Relaxed crystal structures

Na2VS2F (P-3m1), relaxed in r2SCAN:
{"group": "P-3m1", "cell": {"a": 3.493, "c": 9.191}, "sites": [["Na", "2d", "1/3", "2/3", 0.3616], ["V", "1a", 0, 0, 0], ["S", "2d", "1/3", "2/3", 0.8492], ["F", "1b", 0, 0, 0.5]]}

VOF (Pmn21), relaxed in r2SCAN:
{"group": "Pmn2_1", "cell": {"a": 3.075, "b": 4.586, "c": 4.622}, "sites": [["V", "2a", 0, 0.2889, 0], ["O", "2a", 0, 0.5482, 0.3082], ["F", "2a", 0, 0.9504, 0.7]]}

VOF2 (Cc), relaxed in r2SCAN:
{"group": "Cc", "cell": {"a": 8.881, "b": 5.15, "c": 5.273, "beta": 123.48}, "sites": [["V", "4a", 0.037, 0.2403, 0.037], ["O", "4a", 0.2493, 0.1799, 0.2523], ["F", "4a", 0.961, 0.0585, 0.2701], ["F", "4a", 0.0374, 0.4362, 0.7241]]}

CsV2S2F (P4/mmm), relaxed in r2SCAN:
{"group": "P4/mmm", "cell": {"a": 4.105, "c": 7.549}, "sites": [["Cs", "1b", 0, 0, 0.5], ["V", "2f", 0, 0.5, 0], ["S", "2h", 0.5, 0.5, 0.208], ["F", "1a", 0, 0, 0]]}

V2ClF5 (Imm2), relaxed in r2SCAN:
{"group": "Imm2", "cell": {"a": 5.53, "b": 8.092, "c": 5.076}, "sites": [["V", "4d", 0, 0.2626, 0], ["Cl", "2a", 0, 0, 0.1991], ["F", "2b", 0, 0.5, 0.9099], ["F", "8e", 0.2408, 0.193, 0.7449]]}

V(OH)F (Cc), relaxed in r2SCAN:
{"group": "Cc", "cell": {"a": 6.004, "b": 5.902, "c": 5.385, "beta": 123.08}, "sites": [["V", "4a", 0, 0.8648, 0], ["O", "4a", 0.2034, 0.8525, 0.4664], ["F", "4a", 0.768, 0.879, 0.527], ["H", "4a", 0.1131, 0.7376, 0.5085]]}

V(OH)F (Pmn21), relaxed in r2SCAN:
{"group": "Pmn2_1", "cell": {"a": 3.08, "b": 5.214, "c": 4.685}, "sites": [["V", "2a", 0, 0.2577, 0], ["O", "2a", 0, 0.6037, 0.2343], ["F", "2a", 0, 0.9114, 0.7557], ["H", "2a", 0, 0.7181, 0.0705]]}

CsV2Se2F (P4/mmm), relaxed in r2SCAN:
{"group": "P4/mmm", "cell": {"a": 4.187, "c": 7.892}, "sites": [["Cs", "1b", 0, 0, 0.5], ["V", "2f", 0, 0.5, 0], ["Se", "2h", 0.5, 0.5, 0.214], ["F", "1a", 0, 0, 0]]}

TlV2Se2F (P4/mmm), relaxed in r2SCAN:
{"group": "P4/mmm", "cell": {"a": 4.143, "c": 7.373}, "sites": [["Tl", "1b", 0, 0, 0.5], ["V", "2f", 0, 0.5, 0], ["Se", "2h", 0.5, 0.5, 0.2311], ["F", "1a", 0, 0, 0]]}

NaV2Se2F (I4mm), relaxed in r2SCAN:
{"group": "I4mm", "cell": {"a": 4.15, "c": 14.743}, "sites": [["V", "4b", 0, 0.5, 0], ["F", "2a", 0, 0, 0.0076], ["Na", "2a", 0, 0, 0.1975], ["Se", "2a", 0, 0, 0.3887], ["Se", "2a", 0, 0, 0.6199]]}

RbV2Se2F (P4/mmm), relaxed in r2SCAN:
{"group": "P4/mmm", "cell": {"a": 4.164, "c": 7.592}, "sites": [["Rb", "1b", 0, 0, 0.5], ["V", "2f", 0, 0.5, 0], ["Se", "2h", 0.5, 0.5, 0.2239], ["F", "1a", 0, 0, 0]]}
